Relaxed surfaces of ReTa3La12O28 (Pm)

Miller indices refer to the conventional cell with roughly a = 7.6 Å, b = 11.2 Å, c = 7.8 Å, beta = 89.9°. A slab's termination, or an adsorbate's site, needn't be the most stable one. Unless it was free, the lattice is the bulk crystal's, which may come from another functional.

A (011) slab (24 La, 56 O, 2 Re and 6 Ta atoms, net moment 4 μB), relaxed in r2SCAN with the first 36 atoms held:
88
Lattice="7.6432 0 0 0.0101 13.5936 0 0 0 28.3451" pbc="T T F"
O 3.641 6.71 11.844
O 2.536 3.567 12.002
O 1.494 10.266 12.015
La 1.544 5.815 12.422
La 2.316 12.637 12.426
La 7.457 2.18 12.543
Ta 3.826 2.218 12.598
La 3.64 9.033 12.625
Ta 7.646 9.011 12.593
La 6.124 12.193 12.744
La 5.352 5.377 12.751
O 5.322 0.946 13.151
O 6.365 7.651 13.173
O 7.462 4.507 13.332
O 4.027 11.324 13.357
O 1.494 8.031 13.566
O 2.536 1.187 13.653
O 4.368 3.32 14.186
O 7.15 10.097 14.159
O 1.299 12.233 14.698
O 2.37 5.355 14.784
O 7.462 2.104 15
O 4.027 8.917 15.027
O 5.07 5.765 15.217
O 6.174 12.474 15.203
La 5.352 1.255 15.611
La 6.124 8.038 15.626
La 0.24 4.384 15.721
Re 3.831 4.429 15.785
Ta 0.022 11.219 15.776
La 4.032 11.242 15.809
La 1.544 0.793 15.906
La 2.316 7.585 15.931
O 2.37 3.167 16.302
O 1.299 9.855 16.347
O 0.204 6.701 16.498
O 4.193 12.331 8.06
O 2.272 0.963 8.538
O 6.263 7.793 8.523
O 1.619 7.69 8.685
O 7.59 11.316 8.771
O 4.939 1.453 8.948
O 3.965 4.674 8.991
O 0.553 5.061 8.999
La 5.481 10.636 9.23
Re 3.85 13.588 9.314
La 6.059 3.657 9.387
Ta 0.021 6.86 9.353
La 4.11 6.918 9.449
La 0.276 13.561 9.44
La 2.353 3.074 9.514
La 1.609 10.011 9.618
O 0.191 2.321 10.141
O 3.775 9.23 10.143
O 2.367 12.35 10.051
O 5.28 12.625 10.426
O 6.19 5.913 10.465
O 3.313 1.108 11.047
O 0.539 7.751 11.03
O 6.43 10.007 11.464
O 5.346 3.196 11.597
O 0.216 13.5 11.778
O 3.661 13.503 16.565
O 6.126 10.218 16.724
O 5.075 3.44 16.864
O 3.278 5.675 17.331
O 0.49 12.26 17.31
O 6.412 0.895 17.795
O 5.331 7.516 17.891
O 0.105 4.228 18.182
O 3.636 11.084 18.169
O 1.558 1.084 18.281
La 2.256 3.376 18.717
La 1.524 10.316 18.823
La 7.389 6.514 18.902
La 3.567 13.441 18.935
Ta 3.83 6.544 18.989
La 5.43 9.808 18.971
La 6.027 2.851 19.13
Ta 7.584 13.466 19.083
O 3.275 8.36 19.287
O 7.513 8.782 19.365
O 6.278 12.117 19.449
O 3.939 2.079 19.543
O 2.261 5.731 19.705
O 5.251 5.608 19.797
O 1.521 12.449 19.792
O 7.241 1.227 20.307

A (011) slab (24 La, 56 O, 2 Re and 6 Ta atoms, net moment 3.9 μB), relaxed in r2SCAN with the first 36 atoms held:
88
Lattice="7.6432 0 0 0.0101 13.5936 0 0 0 27.8672" pbc="T T F"
O 6.355 5.615 11.55
O 5.322 12.359 11.628
O 0.194 9.062 11.825
O 3.63 2.294 11.872
O 1.484 5.849 12.043
O 2.536 12.744 12.029
La 1.534 1.399 12.45
La 2.306 8.221 12.454
Ta 7.636 4.595 12.62
Ta 3.826 11.395 12.625
La 7.457 11.357 12.571
La 3.629 4.617 12.653
La 5.341 0.961 12.779
La 6.114 7.776 12.771
O 6.355 3.234 13.201
O 5.322 10.123 13.179
O 7.451 0.091 13.36
O 4.017 6.907 13.385
O 1.484 3.614 13.593
O 2.536 10.364 13.681
O 7.139 5.681 14.186
O 4.368 12.497 14.214
O 1.289 7.816 14.725
O 2.36 0.939 14.811
O 7.462 11.281 15.027
O 4.017 4.501 15.055
O 5.06 1.348 15.244
O 6.164 8.058 15.231
La 5.352 10.432 15.639
La 6.114 3.622 15.654
La 0.24 13.561 15.749
Re 3.821 0.012 15.812
Ta 0.012 6.803 15.803
La 4.022 6.826 15.836
La 1.544 9.97 15.933
La 2.306 3.169 15.959
O 7.268 0.942 8.116
O 4.16 7.835 8.137
O 1.518 3.346 8.614
O 2.455 10.139 8.639
O 4.022 0.175 8.913
O 7.437 6.983 8.894
O 6.266 3.646 8.973
O 5.158 10.321 9.046
Ta 7.605 2.305 9.326
La 5.447 5.947 9.334
Re 3.842 9.05 9.349
La 6.087 12.883 9.305
La 0.254 9.172 9.449
La 3.568 2.39 9.465
La 1.427 5.494 9.654
La 2.369 12.404 9.66
O 1.601 1.122 10.104
O 2.261 7.965 10.076
O 3.603 4.791 10.235
O 0.227 11.524 10.197
O 4.979 8.108 10.649
O 6.494 1.291 10.659
O 0.534 3.525 11.098
O 3.344 10.28 11.12
O 2.266 12.3 16.426
O 1.327 5.584 16.637
O 0.281 2.313 16.705
O 3.695 9.156 16.746
O 6.14 5.822 16.771
O 5.133 12.464 17.022
O 0.336 8.167 17.264
O 3.31 1.248 17.428
O 5.337 3.096 18.009
O 0.061 13.363 18.346
O 3.728 6.743 18.39
O 1.352 10.287 18.486
La 2.247 12.671 18.703
La 7.445 2.077 18.992
La 5.503 5.311 19.018
Ta 3.837 2.136 19.06
La 1.632 5.768 19.115
Ta 0.15 8.78 19.055
La 3.637 9.121 19.085
La 5.844 12.253 19.179
O 6.246 9.862 19.312
O 3.339 3.956 19.497
O 7.617 4.268 19.522
O 6.978 7.109 19.5
O 3.818 11.362 19.723
O 2.224 1.37 19.768
O 5.202 1.089 19.856
O 1.689 8.138 20.041

A (110) slab (24 La, 56 O, 2 Re and 6 Ta atoms, net moment 2 μB), relaxed in r2SCAN with the first 36 atoms held:
88
Lattice="7.7484 0 0 -0.0099 13.5339 0 0 0 28.1392" pbc="T T F"
O 4.164 4.083 11.888
O 7.449 10.848 11.89
La 5.789 5.971 11.975
La 5.805 12.762 11.974
Re 0.016 2.159 12.134
Ta 3.886 2.158 12.135
Ta 0.001 8.929 12.129
Ta 3.874 8.921 12.14
La 1.934 5.087 12.299
La 1.936 11.877 12.299
O 0.313 0.285 12.354
O 3.568 7.006 12.377
O 3.617 0.191 12.601
O 5.82 1.854 12.579
O 0.243 6.965 12.591
O 5.778 8.64 12.551
O 0.313 2.632 13.96
O 3.568 9.394 14.012
O 3.617 2.436 14.137
O 0.243 9.209 14.128
O 5.827 5.665 14.306
O 5.789 12.434 14.307
O 1.952 5.449 14.621
O 1.893 12.221 14.622
La 5.815 3.369 14.808
La 5.789 10.144 14.831
La 3.824 0.108 15.131
La 0.044 6.875 15.13
La 3.92 6.656 15.45
La 7.682 13.404 15.479
La 1.946 3.387 15.751
La 1.934 10.162 15.772
O 5.799 1.314 15.958
O 5.827 8.082 15.96
O 1.903 1.097 16.271
O 1.952 7.867 16.275
O 5.777 3.241 8.105
O 3.691 6.64 8.11
O 5.829 10.006 8.1
O 0.159 13.422 8.139
O 1.969 3.068 8.401
O 1.886 9.839 8.39
La 5.962 1.004 8.536
La 5.638 7.768 8.525
La 3.848 4.394 8.921
La 0.007 11.17 8.922
La 7.7 4.121 9.22
La 3.907 10.896 9.209
La 1.833 1.01 9.433
La 2.024 7.766 9.379
O 5.988 5.732 9.64
O 5.622 12.493 9.644
O 1.789 5.499 9.996
O 2.06 12.261 10.001
O 4.138 8.635 10.148
O 7.446 1.871 10.183
O 4.153 1.69 10.252
O 7.461 8.47 10.256
O 1.962 2.462 11.705
O 7.443 4.058 11.702
O 1.919 9.222 11.712
O 4.146 10.86 11.703
O 4.083 4.361 16.374
O 7.388 4.458 16.372
O 4.188 11.244 16.366
O 7.522 11.158 16.442
O 1.818 4.863 17.845
O 4.19 6.615 17.828
O 2.051 11.634 17.935
O 7.431 13.439 17.882
Ta 7.648 4.558 18.193
Ta 4.001 11.31 18.206
La 5.75 1.517 18.324
La 5.884 8.297 18.322
Ta 3.846 4.591 18.443
Re 0.056 11.325 18.428
O 0.343 9.394 18.497
La 1.832 0.745 18.583
O 3.499 2.649 18.557
La 2.075 7.489 18.633
O 5.848 10.873 18.642
O 0.24 2.707 18.677
O 5.766 4.173 18.724
O 7.518 6.443 18.654
O 3.637 9.448 18.68
O 4.121 13.207 18.671
O 3.237 5.468 19.922
O 0.421 12.074 19.951

A (001) slab (24 La, 56 O, 2 Re and 6 Ta atoms, net moment 4 μB), relaxed in r2SCAN with the first 40 atoms held:
88
Lattice="7.6432 0 0 0 11.1692 0 0 0 31.7407" pbc="T T F"
O 6.164 4.227 12.237
O 6.164 6.942 12.237
O 2.536 1.449 12.278
O 2.536 9.72 12.278
O 4.368 0 13.932
O 7.462 1.463 13.907
La 5.352 2.509 13.926
La 1.544 3.056 13.905
O 3.641 4.121 13.94
O 0.512 5.585 13.896
O 3.641 7.049 13.94
La 1.544 8.113 13.905
La 5.352 8.661 13.926
O 7.462 9.707 13.907
O 2.37 1.332 15.583
O 6.365 4.136 15.568
O 6.365 7.033 15.568
O 2.37 9.837 15.583
La 0.24 0 15.8
Re 3.831 0 15.877
Ta 0.003 5.585 15.867
La 3.64 5.585 15.906
O 1.494 4.224 16.107
O 1.494 6.945 16.107
O 5.07 1.422 16.172
O 5.07 9.747 16.172
O 3.316 0 17.834
O 0.204 1.461 17.759
La 2.316 2.51 17.797
La 6.124 3.056 17.804
O 4.027 4.12 17.813
O 7.15 5.585 17.773
O 4.027 7.049 17.813
La 6.124 8.113 17.804
La 2.316 8.659 17.797
O 0.204 9.709 17.759
O 1.299 4.137 19.433
O 1.299 7.032 19.433
O 5.332 1.36 19.477
O 5.332 9.809 19.477
O 6.418 4.193 7.916
O 6.418 6.976 7.916
O 1.587 4.265 8.319
Ta 0.009 5.585 8.273
La 3.515 5.585 8.31
O 1.587 6.904 8.319
La 2.211 2.424 10.045
O 3.958 4.109 10.042
O 3.958 7.06 10.042
La 2.211 8.746 10.045
O 3.236 0 10.067
La 6.126 3.107 10.079
O 7.164 5.585 10.085
La 6.126 8.062 10.079
O 0.167 1.628 10.214
O 0.167 9.542 10.214
O 5.292 1.381 11.682
O 1.324 4.161 11.694
O 1.324 7.008 11.694
O 5.292 9.789 11.682
Ta 3.798 0 11.895
La 7.413 0 11.9
Ta 0.037 5.585 12.044
La 3.968 5.585 12.06
La 7.482 0 19.645
Ta 3.801 0 19.694
Ta 0.035 5.585 19.84
La 4.056 5.585 19.813
O 6.19 4.21 20.026
O 6.19 6.96 20.026
O 2.534 1.434 20.051
O 2.534 9.735 20.051
O 3.648 3.971 21.51
O 3.648 7.198 21.51
O 4.454 0 21.622
La 5.308 2.452 21.621
La 5.308 8.717 21.621
O 7.51 1.477 21.679
La 1.61 3.168 21.653
O 0.596 5.585 21.658
La 1.61 8.001 21.653
O 7.51 9.692 21.679
La 0.245 0 23.383
Re 3.723 0 23.425
O 2.221 1.293 23.399
O 2.221 9.876 23.399
O 4.988 1.366 23.734
O 4.988 9.803 23.734

A (121) slab (36 La, 84 O, 3 Re and 9 Ta atoms, net moment 4 μB), relaxed in r2SCAN with the first 46 atoms held:
132
Lattice="10.8766 0 0 -0.1489 15.5993 0 0 0 27.8253" pbc="T T F"
O 4.453 1.188 11.719
O 3.615 8.51 12.208
La 0.24 3.887 12.544
O 1.495 10.244 12.503
O 4.059 14.006 12.623
O 2.038 2.148 12.771
O 1.451 5.885 12.804
O 9.623 2.097 12.881
La 5.128 3.501 12.942
O 4.501 5.965 12.871
Ta 5.376 7.798 12.939
La 5.604 12.093 12.94
Ta 5.301 15.591 12.945
O 1.071 13.525 12.973
La 10.526 15.512 13.026
La 10.701 7.678 13.062
O 6.063 9.618 13.147
O 9.303 9.693 13.093
O 8.877 13.606 13.074
O 9.344 5.54 13.31
La 10.492 11.704 13.336
O 6.555 1.534 13.439
O 7.083 7.111 13.643
O 6.299 14.375 14.193
O 7.007 4.371 14.381
O 4.208 0.355 14.522
La 2.897 9.803 14.504
O 4.11 11.801 14.738
O 7.402 11.91 14.685
La 2.852 5.97 14.813
O 4.501 7.912 14.77
O 1.451 7.981 14.848
La 2.706 13.819 14.764
La 8.41 2.381 14.872
O 3.939 3.795 14.947
Ta 8.123 5.891 14.895
La 7.825 9.416 14.901
Re 8.061 13.689 14.897
O 8.877 15.513 14.933
O 1.22 0.017 15.012
O 0.699 3.743 15.023
O 9.344 7.484 15.205
La 2.461 1.994 15.27
O 1.042 11.258 15.315
O 9.816 12.986 15.617
O 9.127 4.709 16.107
O 10.635 2.557 8.027
O 9.923 5.476 8.115
O 10.231 9.869 8.384
La 5.569 7.706 8.771
O 10.446 13.142 8.772
O 6.624 13.657 8.887
O 4.079 5.961 8.996
La 10.71 7.513 9.008
O 6.727 9.701 9.034
La 0.484 0.659 9.112
Ta 10.605 4.082 9.131
O 6.833 5.773 9.095
O 3.163 1.325 9.249
O 6.515 1.841 9.183
La 5.404 3.958 9.165
La 5.295 11.641 9.246
Ta 10.728 11.391 9.304
O 3.817 13.561 9.298
La 5.137 15.465 9.32
O 3.822 9.395 9.444
O 0.922 5.389 9.905
O 1.612 11.216 9.892
O 0.945 2.706 10.361
La 8.262 13.639 10.399
O 9.591 0.147 10.517
O 9.335 3.9 10.509
O 1.479 8.244 10.503
O 9.359 7.635 10.811
O 9.674 11.448 10.831
O 3.574 3.66 10.93
La 2.883 6.193 10.924
O 1.666 0.124 11.048
La 7.942 1.833 11.029
Re 2.694 1.935 10.98
La 7.869 9.644 11.029
Ta 2.699 9.744 10.961
O 6.825 11.782 11.009
La 2.409 13.385 11.03
O 6.14 7.668 11.137
O 6.558 3.856 11.205
La 7.837 5.803 11.177
O 3.879 11.321 11.36
O 6.483 15.178 11.405
O 6.948 6.334 16.415
La 5.784 0.049 16.537
O 9.587 10.182 16.522
O 7.07 2.057 16.743
O 7.31 13.832 16.653
O 3.961 13.954 16.7
O 10.048 2.201 16.777
Ta 0.033 4.019 16.836
La 5.616 4.034 16.816
La 0.157 8.27 16.832
O 6.637 9.765 16.799
La 5.443 11.894 16.882
Ta 10.734 11.881 16.904
La 10.508 15.333 16.93
O 0.866 5.836 16.958
O 3.971 9.912 16.991
O 3.957 5.778 17.255
La 5.244 7.862 17.321
O 4.267 1.992 17.389
O 1.045 13.332 17.378
O 1.724 3.321 17.526
O 1.796 0.651 17.878
Re 2.644 10.117 18.231
O 0.876 10.497 18.25
O 9.502 12.196 18.335
O 2.512 8.311 18.435
La 8.296 6.119 18.519
La 8.497 2.37 18.612
O 10.077 4.243 18.621
O 9.656 7.96 18.566
La 8.157 9.922 18.568
O 9.032 0.101 18.664
Ta 2.944 1.985 18.726
O 7.002 4.177 18.652
La 2.317 5.468 18.736
O 3.31 11.718 18.708
La 3.094 14.235 18.74
O 5.551 14.665 18.684
O 6.673 11.711 18.836
O 6.803 7.864 18.924
La 7.62 13.763 19.086
O 3.033 3.593 19.746
O 3.458 0.689 19.918
